Relaxed crystal structures

SnNb3S6 (P6322), relaxed in r2SCAN:
{"group": "P6_322", "cell": {"a": 5.832, "c": 14.468}, "sites": [["Sn", "2c", "1/3", "2/3", 0.25], ["Nb", "2a", 0, 0, 0], ["Nb", "4f", "1/3", "2/3", 0.5012], ["S", "12i", -0.0005, 0.3325, 0.607]]}

CoNb3S6 (P6322), relaxed in r2SCAN:
{"group": "P6_322", "cell": {"a": 5.81, "c": 11.98}, "sites": [["Co", "2c", "1/3", "2/3", 0.25], ["Nb", "2a", 0, 0, 0], ["Nb", "4f", "1/3", "2/3", 0.5019], ["S", "12i", -0.0015, 0.3321, 0.6296]]}

NiNb3S6 (P6322), relaxed in r2SCAN:
{"group": "P6_322", "cell": {"a": 5.8, "c": 11.971}, "sites": [["Ni", "2c", "1/3", "2/3", 0.25], ["Nb", "2a", 0, 0, 0], ["Nb", "4f", "1/3", "2/3", 0.503], ["S", "12i", -0.0019, 0.3321, 0.6302]]}

CoZr2NbS6 (P6322), relaxed in r2SCAN:
{"group": "P6_322", "cell": {"a": 6.025, "c": 12.039}, "sites": [["Co", "2c", "1/3", "2/3", 0.25], ["Nb", "2a", 0, 0, 0], ["Zr", "4f", "1/3", "2/3", 0.5068], ["S", "12i", -0.0111, 0.3224, 0.6316]]}

RuNb3S6 (P6322), relaxed in LDA:
{"group": "P6_322", "cell": {"a": 5.683, "c": 11.671}, "sites": [["Ru", "2c", "1/3", "2/3", 0.25], ["Nb", "2a", 0, 0, 0], ["Nb", "4f", "1/3", "2/3", 0.5023], ["S", "12i", 0.0017, 0.3326, 0.6336]]}

Nb6BS3 (P6322), relaxed in LDA:
{"group": "P6_322", "cell": {"a": 5.475, "c": 11.65}, "sites": [["B", "2c", "1/3", "2/3", 0.25], ["S", "2a", 0, 0, 0], ["S", "4f", "1/3", "2/3", 0.5023], ["Nb", "12i", -0.0014, 0.3328, 0.6438]]}

NiZr2NbTe6 (P6322), relaxed in LDA:
{"group": "P6_322", "cell": {"a": 6.475, "c": 12.867}, "sites": [["Ni", "2c", "1/3", "2/3", 0.25], ["Nb", "2a", 0, 0, 0], ["Zr", "4f", "1/3", "2/3", 0.4996], ["Te", "12i", 0.0043, 0.3266, 0.6417]]}

RhZrNb2S6 (P6322), relaxed in r2SCAN:
{"group": "P6_322", "cell": {"a": 5.91, "c": 12.015}, "sites": [["Rh", "2c", "1/3", "2/3", 0.25], ["Zr", "2a", 0, 0, 0], ["Nb", "4f", "1/3", "2/3", 0.5054], ["S", "12i", -0.0049, 0.3383, 0.6305]]}

RhNb3S6 (P6322), relaxed in r2SCAN:
{"group": "P6_322", "cell": {"a": 5.79, "c": 12.033}, "sites": [["Rh", "2c", "1/3", "2/3", 0.25], ["Nb", "2a", 0, 0, 0], ["Nb", "4f", "1/3", "2/3", 0.5042], ["S", "12i", -0.0011, 0.3318, 0.6301]]}

CoZrNb2S6 (P6322), relaxed in r2SCAN:
{"group": "P6_322", "cell": {"a": 5.931, "c": 11.977}, "sites": [["Co", "2c", "1/3", "2/3", 0.25], ["Zr", "2a", 0, 0, 0], ["Nb", "4f", "1/3", "2/3", 0.5035], ["S", "12i", -0.0048, 0.3402, 0.6303]]}

RhZrNb2Se6 (P6322), relaxed in r2SCAN:
{"group": "P6_322", "cell": {"a": 6.159, "c": 12.585}, "sites": [["Rh", "2c", "1/3", "2/3", 0.25], ["Zr", "2a", 0, 0, 0], ["Nb", "4f", "1/3", "2/3", 0.5021], ["Se", "12i", 0.0006, 0.339, 0.6323]]}

RuNb3Se6 (P6322), relaxed in LDA:
{"group": "P6_322", "cell": {"a": 5.922, "c": 12.212}, "sites": [["Ru", "2c", "1/3", "2/3", 0.25], ["Nb", "2a", 0, 0, 0], ["Nb", "4f", "1/3", "2/3", 0.499], ["Se", "12i", 0.008, 0.3342, 0.6354]]}

RhNb3S6 (P6322), relaxed in LDA:
{"group": "P6_322", "cell": {"a": 5.685, "c": 11.731}, "sites": [["Rh", "2c", "1/3", "2/3", 0.25], ["Nb", "2a", 0, 0, 0], ["Nb", "4f", "1/3", "2/3", 0.5027], ["S", "12i", 0.0041, 0.3325, 0.6329]]}

CoTiNb2S6 (P6322), relaxed in r2SCAN:
{"group": "P6_322", "cell": {"a": 5.81, "c": 11.866}, "sites": [["Co", "2c", "1/3", "2/3", 0.25], ["Ti", "2a", 0, 0, 0], ["Nb", "4f", "1/3", "2/3", 0.503], ["S", "12i", -0.0034, 0.3291, 0.6295]]}
